Relaxed structures: amorphous Ni63Si20B17

A learned potential made each cell by melting and quenching, and DFT then relaxed it at 0 K.

A cell of the glass, with its volume free (B16Ni62Si20), relaxed in r2SCAN:
98
Lattice="9.9485 0 0 0 9.9485 0 0 0 9.9485" pbc="T T T"
Ni 0.622 2.772 0.176
Ni 6.066 1.084 0.527
Ni 5.39 3.818 0.65
Ni 3.686 9.871 0.641
Ni 6.531 6.522 0.843
Ni 3.841 7.362 0.83
Ni 8.214 4.553 0.868
Ni 9.492 6.75 0.916
Si 1.508 0.683 1.306
Si 8.879 1.688 1.427
B 7.097 2.92 1.379
Si 0.531 4.646 1.438
Ni 1.656 8.27 1.514
Ni 9.378 9.373 1.622
Si 3.408 3.876 1.768
Si 7.543 8.129 2.136
Ni 5.385 8.696 2.078
B 4.929 0.634 2.169
B 6.597 4.575 2.225
Ni 3.265 1.769 2.408
Ni 4.812 5.628 2.373
Ni 2.258 5.818 2.389
Ni 7.209 0.452 2.723
Ni 5.637 2.467 2.668
Ni 0.735 2.371 2.75
B 3.695 7.414 2.829
Ni 7.978 5.978 2.915
Si 0.083 7.415 2.956
Ni 3.293 9.404 3.032
Ni 8.074 3.147 3.154
Ni 0.93 9.814 3.603
Ni 0.155 4.611 3.701
B 6.178 5.75 3.833
Si 9.049 1.096 3.931
Ni 2.673 3.781 3.884
Ni 2 7.612 4.027
B 4.138 2.394 4.108
Ni 8.55 8.757 4.089
Ni 6.106 7.8 4.173
Ni 5.12 0.467 4.266
Ni 5.096 4.14 4.421
Ni 3.994 6.337 4.603
B 3.964 8.401 4.616
Si 6.573 2.204 4.729
Ni 2.58 1.395 4.796
Si 8.074 4.848 4.919
Si 1.8 5.61 4.986
Ni 9.497 6.666 4.998
B 2.382 9.377 4.986
Si 0.966 2.882 5.153
Ni 8.668 2.642 5.643
Ni 7.563 0.358 5.668
Ni 6.04 6.002 5.81
Si 0.444 8.542 5.769
Ni 0.305 0.79 5.95
Ni 4.587 2.343 6.042
Si 7.576 7.909 6.045
B 5.648 0.677 6.297
Ni 6.618 3.836 6.321
Ni 0.155 4.678 6.306
Ni 3.865 9.747 6.285
Ni 2.663 3.94 6.424
B 4.713 4.403 6.395
Ni 2.48 7.592 6.378
Si 4.886 7.778 6.441
Ni 8.079 5.916 7.012
Ni 2.6 1.638 7.281
B 8.778 1.273 7.376
Ni 3.979 5.918 7.419
Ni 6.824 1.815 7.45
Ni 8.863 9.21 7.503
Ni 0.407 2.594 7.601
Ni 0.153 7.098 7.552
Ni 6.364 9.31 7.614
Si 8.434 3.735 7.733
Si 1.779 5.562 7.668
Ni 1.462 9.365 7.833
Ni 4.249 3.619 8.273
Ni 6.084 7.013 8.314
Ni 4.761 0.994 8.366
B 2.155 3.273 8.44
Ni 3.777 8.439 8.424
B 2.977 0.308 8.739
B 7.686 0.508 8.73
Ni 6.553 4.612 8.655
B 1.48 1.36 8.855
Ni 0.02 4.951 8.989
B 5.775 2.583 9.055
Si 8.125 6.321 9.152
Ni 1.974 7.03 9.32
Ni 9.617 0.67 9.372
Ni 7.84 2.479 9.51
Si 0.238 8.437 9.498
Si 4.597 5.68 9.579
Ni 7.809 8.643 9.738
Si 5.529 8.746 9.766
Ni 3.074 2.176 9.908
Ni 2.42 4.664 9.874

A cell of the glass, with its volume free (B18Ni64Si20), relaxed in r2SCAN:
102
Lattice="10.0987 0 0 0 10.0987 0 0 0 10.0987" pbc="T T T"
Ni 3.188 6.021 0.003
B 1.028 9.438 0.216
Ni 2.775 8.393 0.289
Ni 5.56 8.502 0.262
Ni 8.866 9.355 0.303
Si 6.039 0.931 0.493
B 9.271 1.326 0.648
Si 5.376 6.195 0.576
Ni 7.907 7.013 0.565
Ni 4.5 3.773 0.726
Ni 9.826 5.38 0.75
Ni 0.786 2.266 1.137
B 2.863 2.518 1.111
B 4.215 9.83 1.064
Ni 0.519 7.808 1.172
Ni 2.298 0.487 1.349
Ni 8.575 3.087 1.321
Ni 2.082 4.367 1.287
B 7.272 8.787 1.433
Ni 6.908 4.835 1.493
Ni 7.919 0.682 2.07
Si 2.371 6.813 2.069
Ni 4.301 1.569 2.201
Si 0.18 0.03 2.252
Ni 6.275 7.295 2.403
Ni 5.788 9.691 2.39
Ni 4.318 5.584 2.492
Si 0.225 4.053 2.566
B 3.685 3.652 2.661
Ni 8.815 8.39 2.677
Ni 3.578 8.798 2.662
B 7.416 2.49 2.757
Si 8.155 6.154 2.81
Ni 5.659 3.426 3.002
Ni 0.304 6.339 3.141
B 6.09 1.408 3.21
Ni 2.071 2.562 3.161
Ni 9.678 1.979 3.32
Ni 2.229 4.922 3.65
Si 2.434 0.476 3.723
Ni 8.138 4.053 3.658
Ni 1.282 8.569 3.701
Si 5.187 8.076 4.184
Ni 3.189 6.977 4.268
Ni 6.343 5.808 4.513
B 9.566 7.932 4.502
Ni 7.643 1.676 4.635
Ni 4.066 1.916 4.674
Ni 9.459 9.933 4.734
Ni 5.771 0.127 4.753
Ni 0.297 4.155 4.839
Ni 4.256 4.473 4.82
Ni 7.451 8.162 4.816
Ni 8.834 6.164 5.049
Si 6.198 3.447 5.134
B 9.328 2.525 5.185
Si 1.183 6.438 5.287
Ni 3.447 9.375 5.264
Ni 1.018 1.686 5.502
Si 2.425 3.501 5.566
Si 4.509 6.328 6.02
Si 1.21 9.358 5.989
Ni 8.251 3.991 6.148
Si 7.508 10 6.157
B 9.812 5.295 6.477
Ni 5.62 8.373 6.52
Si 7.229 6.349 6.641
Ni 2.723 7.559 6.645
Ni 9.418 8.074 6.603
Si 4.6 0.58 6.738
Ni 6.426 1.977 6.758
Ni 8.976 1.667 6.988
Ni 5.682 4.643 7.01
Ni 3.973 2.707 7.062
Ni 0.799 3.814 7.194
Ni 2.376 0.657 7.378
B 0.81 1.895 7.547
Ni 0.96 6.355 7.642
Ni 3.067 4.869 7.824
Si 8.8 9.667 8.148
Si 7.723 3.346 8.181
Ni 6.27 0.058 8.314
Ni 8.953 5.411 8.319
Ni 4.7 6.716 8.321
Ni 7.489 7.764 8.335
Ni 1.252 8.707 8.325
Ni 3.869 9.113 8.374
B 5.656 8.371 8.462
B 2.717 7.238 8.6
B 3.853 3.269 8.941
Ni 2.025 2.598 9.033
Ni 5.788 2.765 9.042
B 4.779 4.721 8.976
Ni 0.3 0.781 9.118
Ni 6.699 5.279 9.098
Si 9.665 7.393 9.209
B 2.304 0.132 9.329
Ni 9.684 3.157 9.284
Si 1.25 4.779 9.264
Ni 7.9 1.408 9.392
Ni 3.927 1.306 9.764
B 8.213 4.496 10.075

A cell of the glass, with its volume free (B16Ni62Si20), relaxed in r2SCAN:
98
Lattice="9.9575 0 0 0 9.9575 0 0 0 9.9575" pbc="T T T"
B 7.329 9.23 0.173
Ni 0.335 1.265 0.27
Ni 1.268 5.06 0.25
Ni 8.328 7.478 0.417
B 3.187 5.134 0.52
Ni 2.302 2.955 0.789
Ni 4.763 4.02 0.832
Ni 7.903 1.276 0.86
Ni 9.239 3.574 0.89
Ni 2.693 7.048 0.866
Ni 5.939 7.482 0.866
B 8.91 9.504 0.935
Ni 0.93 8.851 1.133
B 4.544 6.036 1.354
Ni 4.372 1.652 1.535
Si 7.579 5.849 1.756
Ni 6.947 3.547 1.871
Ni 0.197 6.486 1.941
Ni 3.233 9.241 1.921
Si 1.831 1.024 1.995
Si 5.4 9.537 2.012
B 9.305 8.206 2.092
Si 1.053 4.151 2.364
Ni 7.503 8.833 2.431
Ni 3.198 5.08 2.615
Ni 9.57 0.347 2.652
Ni 4.499 7.402 2.81
Ni 6.582 1.311 3.026
Si 8.714 2.42 2.959
Ni 5.695 5.341 2.986
Ni 8.852 4.706 3.124
Si 2.199 7.591 3.103
Si 4.854 3.2 3.191
Ni 2.603 2.607 3.351
Ni 4.198 0.743 3.773
Ni 9.923 8.093 3.937
Ni 1.151 5.808 4.049
B 7.394 5.695 4.115
Ni 1.876 9.933 4.065
Ni 6.985 3.554 4.344
B 9.105 6.261 4.271
B 5.972 6.876 4.253
Ni 5.806 8.928 4.27
Ni 0.419 3.454 4.483
Si 7.921 9.889 4.455
Ni 9.823 1.117 4.993
Ni 2.769 4.303 5.018
Ni 4.072 6.517 5.011
Ni 7.751 7.548 5.026
Si 5.869 1.63 5.132
B 0.501 9.268 5.437
Ni 1.959 7.801 5.479
Si 3.832 9.217 5.534
Si 1.841 2.134 5.556
Ni 4.913 3.673 5.688
Ni 6.421 5.563 5.927
B 1.94 5.818 5.91
Ni 8.607 4.375 6.031
Ni 3.876 1.539 6.107
Ni 9.955 6.286 6.083
Ni 7.877 1.859 6.165
B 9.679 2.753 6.23
Si 5.779 7.67 6.351
B 6.788 3.561 6.529
Ni 8.732 9.386 6.503
Ni 6.278 9.826 6.508
Ni 1.873 0.027 6.674
B 3.242 3.347 6.82
Ni 1.17 4.047 6.904
Si 3.905 5.443 6.968
Ni 3.718 7.724 7.292
Si 0.405 8.069 7.263
Ni 8.029 7.114 7.527
Ni 5.885 1.987 7.641
Ni 9.758 1.407 7.693
B 7.561 5.112 7.678
Ni 4.176 0.085 7.928
Ni 1.839 6.251 7.885
Ni 2.206 2.028 8.008
Ni 5.594 4.328 8.033
Si 7.594 0.607 8.271
Ni 8.089 3.194 8.295
B 6.317 6.297 8.274
Ni 9.446 5.295 8.425
Ni 6.135 8.319 8.546
B 1.199 0.353 8.646
Ni 3.084 4.186 8.696
Ni 1.97 8.528 8.824
Si 0.534 3.282 8.996
Ni 9.367 9.21 8.957
Si 4.156 2.216 9.18
Ni 4.501 6.236 9.229
Si 0.458 7.034 9.639
Ni 7.114 5.085 9.715
Si 4.105 8.548 9.676
Ni 5.741 0.463 9.803
Si 6.483 2.773 9.816
Ni 2.751 0.551 9.894

A cell of the glass, with its volume free (B18Ni64Si20), relaxed in r2SCAN:
102
Lattice="10.0516 0 0 0 10.0516 0 0 0 10.0516" pbc="T T T"
Ni 3.074 2.001 0.288
B 3.385 6.15 0.326
Ni 3.442 8.15 0.681
Ni 9.424 9.808 0.661
Ni 1.138 3.62 0.905
Ni 5.555 5.304 0.904
Ni 5.361 0.941 0.98
Ni 7.055 3.067 1.023
Si 0.102 5.684 0.973
Ni 0.901 7.987 1.015
B 5.601 7.56 1.12
Ni 3.333 4.409 1.162
Ni 7.997 5.421 1.243
Ni 6.993 9.132 1.174
Si 8.645 7.667 1.28
Si 0.919 1.338 1.448
Si 4.883 2.981 1.774
Si 9.167 3.501 1.823
Ni 2.909 0.212 1.885
Ni 1.96 6.164 2.114
Ni 8.494 1.369 2.204
Ni 4.357 6.535 2.518
Ni 4.924 8.881 2.481
Ni 2.522 2.609 2.783
Si 2.703 8.202 2.8
Ni 6.787 7.028 2.86
Si 6.551 0.213 3.142
B 2.671 4.618 3.133
Si 6.827 4.734 3.061
Ni 9.506 6.595 3.079
Ni 8.53 9.075 3.12
Ni 0.834 9.584 3.12
Ni 4.517 1.354 3.316
Ni 0.721 4.355 3.285
Ni 6.589 2.425 3.634
Ni 4.554 4.251 3.659
Ni 0.436 1.836 4.014
B 1.143 7.126 3.952
Ni 8.666 3.528 4.073
Si 2.577 0.696 4.212
B 8.345 1.374 4.22
B 4.425 7.782 4.243
B 5.276 6.061 4.261
B 7.905 7.786 4.439
Ni 2.961 6.22 4.487
B 9.537 0.078 4.665
Ni 4.991 9.644 4.777
Ni 2.229 8.52 4.944
Ni 8.107 5.957 5.02
Ni 2.419 3.86 5.12
Ni 9.765 8.08 5.104
Si 4.33 2.618 5.196
B 0.365 3.607 5.171
Ni 6.489 4.11 5.326
Ni 0.624 5.68 5.336
Ni 7.541 9.711 5.267
Ni 6.177 7.48 5.365
B 7.635 2.513 5.492
Ni 1.111 0.284 5.943
B 1.387 2.303 6.079
Ni 6.046 1.698 6.24
Ni 9.263 1.656 6.231
Ni 4.732 5.549 6.153
Ni 3.98 8.034 6.344
B 9.226 9.614 6.43
Ni 3.573 0.644 6.451
Ni 8.775 3.966 6.472
Si 2.581 5.765 6.783
Si 5.735 9.499 6.917
Si 9.327 6.062 7.118
Ni 1.102 7.412 7.149
Ni 8.052 7.966 7.061
Ni 1.028 4.048 7.222
Ni 7.077 5.565 7.333
Ni 3.394 2.861 7.352
Si 5.552 3.696 7.366
Si 2.289 9.308 7.597
Ni 7.696 0.379 7.663
Si 5.537 7.115 7.697
B 9.518 2.818 8.014
Ni 1.189 1.71 8.058
Ni 10.024 9.515 8.201
Ni 7.494 2.723 8.263
B 3.186 1.033 8.505
Ni 5.197 1.06 8.487
Ni 3.203 7.395 8.499
Ni 4.059 5.152 8.563
Ni 9.241 4.572 9.026
Si 2.334 3.697 9.102
Ni 9.508 7.164 9.148
B 1.315 8.074 9.118
Si 7.965 8.857 9.16
Ni 5.384 8.85 9.349
Si 6.955 4.614 9.375
Ni 1.6 5.831 9.401
Ni 5.083 3.205 9.539
Ni 6.911 6.933 9.613
B 4.824 6.882 9.712
Ni 1.853 9.947 9.756
Si 7.332 1.063 9.921
Ni 9.371 2.145 9.916
B 3.878 0.108 9.984

A cell of the glass, with its volume free (B16Ni62Si20), relaxed in r2SCAN:
98
Lattice="9.9387 0 0 0 9.9387 0 0 0 9.9387" pbc="T T T"
Ni 7.658 2.777 0.05
Ni 8.057 0.362 0.17
B 1.625 0.22 0.293
B 5.396 7.303 0.442
Ni 0.164 1.672 0.588
Ni 3.636 0.091 0.745
Si 5.916 1.233 0.702
Ni 9.279 5.374 0.84
Ni 7.509 7.195 0.874
B 7.341 4.723 1.078
Ni 1.87 6.085 1.096
Si 0.788 3.758 1.238
Si 3.762 4.348 1.19
Ni 2.454 2.287 1.343
Si 3.322 7.819 1.299
Ni 0.051 9.317 1.327
Ni 5.878 3.323 1.568
Ni 5.604 5.672 1.594
Si 9.912 7.23 2.017
Si 8.486 1.308 2.152
Ni 8.541 3.508 2.171
Ni 5.428 7.929 2.271
Si 1.846 0.393 2.397
Ni 6.675 9.928 2.468
Ni 4.509 1.469 2.564
Ni 2.189 4.274 2.888
Ni 8.399 5.823 2.978
B 6.784 4.438 3.061
Ni 3.511 6.478 3.228
Ni 3.594 9.127 3.234
Ni 0.534 2.202 3.264
Si 7.462 7.946 3.34
B 0.06 4.308 3.351
Ni 6.818 2.243 3.537
Ni 4.583 4.184 3.455
B 5.52 6.194 3.535
Ni 1.238 8.421 3.488
Ni 9.017 9.708 3.633
Ni 0.934 6.031 3.756
B 5.196 0.131 3.881
Si 2.909 2.566 4.085
Ni 8.343 3.858 4.544
Ni 2.068 0.536 4.676
B 2.8 5.11 4.693
Ni 5.401 7.963 4.705
Ni 9.125 7.552 4.835
Si 8.86 1.644 4.944
Ni 7.035 6.129 4.901
Ni 6.802 0.058 4.972
Ni 4.883 1.884 4.975
Si 2.919 7.877 5.02
Si 6.041 3.845 5.121
Ni 1.168 3.873 5.169
Ni 4.655 5.709 5.415
Si 0.398 9.281 5.473
Si 9.359 5.509 5.626
B 7.229 8.156 5.654
Ni 4.117 9.694 5.782
Ni 1.696 6.3 6.01
Ni 7.081 2.14 6.211
Ni 2.884 2.037 6.399
B 6.004 6.893 6.533
Ni 0.476 1.358 6.628
B 5.486 0.925 6.696
Ni 9.006 3.434 6.824
Ni 8.479 9.698 6.768
Ni 3.131 4.671 6.935
Ni 6.909 4.868 6.985
Ni 8.129 7.047 7.055
Si 2.207 9.764 7.123
Ni 3.922 7.395 7.182
Ni 6.121 8.915 7.197
Ni 5.136 3.101 7.285
Ni 0.568 8.003 7.272
Si 1.252 3.383 7.423
B 4.98 5.493 7.533
Ni 0.076 5.504 7.779
B 7.225 3.151 8.032
B 3.275 2.923 8.09
Ni 4.212 0.24 8.242
Si 8.844 1.615 8.328
Ni 6.515 1.237 8.389
Si 1.929 6.461 8.409
Ni 6.156 6.868 8.587
B 4.171 4.292 8.688
Ni 2.051 1.529 8.769
Si 8.063 8.496 8.801
Ni 0.221 9.762 8.812
Si 8.103 5.593 8.942
B 4.478 8.295 8.953
Ni 9.749 3.606 9.146
Ni 2.425 8.515 9.141
Ni 2.22 4.299 9.326
Ni 6.078 4.464 9.272
Ni 3.948 6.18 9.483
Ni 9.909 7.364 9.604
Ni 4.289 2.526 9.741
Ni 6.02 9.074 9.863

A cell of the glass, with its volume free (B18Ni64Si20), relaxed in r2SCAN:
102
Lattice="10.0821 0 0 0 10.0821 0 0 0 10.0821" pbc="T T T"
Ni 8.668 8.683 0.025
Si 3.635 1.37 0.08
Si 4.803 6.548 0.102
Ni 2.831 7.473 0.204
Ni 4.769 9.151 0.185
Ni 10.015 4.24 0.388
Ni 1.436 2.062 0.533
B 1.99 4.164 0.486
Si 4.78 4.122 0.643
Ni 8.867 6.375 0.647
Ni 6.698 5.211 0.895
Ni 0.823 8.505 1.009
Ni 7.541 0.473 1.123
Ni 6.344 2.592 1.132
Si 8.721 2.67 1.384
Si 0.981 6.105 1.424
Ni 3.188 5.445 1.703
Ni 2.655 10.022 1.655
Ni 3.355 2.843 1.811
Ni 5.801 7.486 1.881
Ni 9.922 0.59 1.957
Ni 4.911 0.849 2.018
Si 7.961 8.477 2.119
Ni 1.151 3.831 2.374
B 4.476 9.037 2.401
Ni 2.969 7.755 2.653
Si 7.596 6.044 2.757
Si 1.651 1.645 2.871
Ni 9.685 7.31 2.859
Ni 7.393 3.774 3.014
Ni 5.267 5.164 3.018
Si 7.256 1.436 3.246
Si 5.148 2.84 3.151
Si 1.087 9.074 3.345
Ni 6.335 9.46 3.259
Ni 9.447 2.432 3.635
Ni 1.475 6.018 3.658
B 3.557 6.067 3.654
Ni 9.02 9.612 3.988
Ni 3.207 9.81 4.008
Ni 5.008 7.559 4.22
Ni 9.163 5.239 4.324
Ni 7.716 7.598 4.442
Ni 3.048 2.423 4.505
Si 1.04 3.956 4.573
Ni 5.23 1.124 4.789
Ni 0.98 0.946 4.883
Ni 6.807 5.419 4.905
B 4.774 5.703 4.997
Si 2.644 7.672 4.997
Ni 5.039 3.704 5.16
Ni 7.315 2.813 5.305
Ni 0.164 7.624 5.291
Ni 2.817 5.276 5.447
Si 8.797 1.165 5.466
Si 6.295 9.178 5.489
B 3.373 0.741 5.756
B 8.534 6.362 5.895
B 0.082 9.487 5.921
Ni 4.211 8.954 6.121
Ni 9.95 3.072 6.304
B 4.381 2.15 6.428
Ni 8.28 9.155 6.424
B 1.813 3.872 6.525
Ni 0.367 5.453 6.452
B 5.632 5.141 6.558
Ni 1.97 9.577 6.591
Ni 6.758 7.101 6.735
Ni 2.239 1.992 6.845
Ni 6.194 1.323 7.023
B 5.953 3.389 7.024
Ni 7.684 4.712 7.048
Ni 4.242 6.488 7.031
Ni 1.912 7.216 7.12
Ni 3.845 3.955 7.195
Ni 0.043 0.872 7.321
Si 8.066 2.416 7.483
B 2.366 5.317 7.489
Ni 4.011 0.678 7.932
Ni 5.906 9.098 7.91
Ni 8.86 6.673 8.048
Ni 0.017 8.735 8.013
B 7.79 8.44 8.214
Si 9.535 4.453 8.295
Si 3.662 8.411 8.263
Ni 8.044 0.387 8.594
B 1.465 1.56 8.614
Ni 1.587 3.575 8.551
Ni 5.772 5.099 8.593
Ni 5.042 2.8 8.892
B 1.565 7.969 8.928
Ni 1.097 5.931 9.071
Ni 9.6 2.315 9.153
B 7.703 5.477 9.186
Ni 3.327 5.107 9.294
Ni 2.148 9.874 9.306
Ni 7.601 3.547 9.43
Ni 6.766 7.22 9.445
Si 6.015 0.962 9.478
B 10.069 7.435 9.57
Si 0.001 0.275 9.796
B 6.79 9.179 9.761
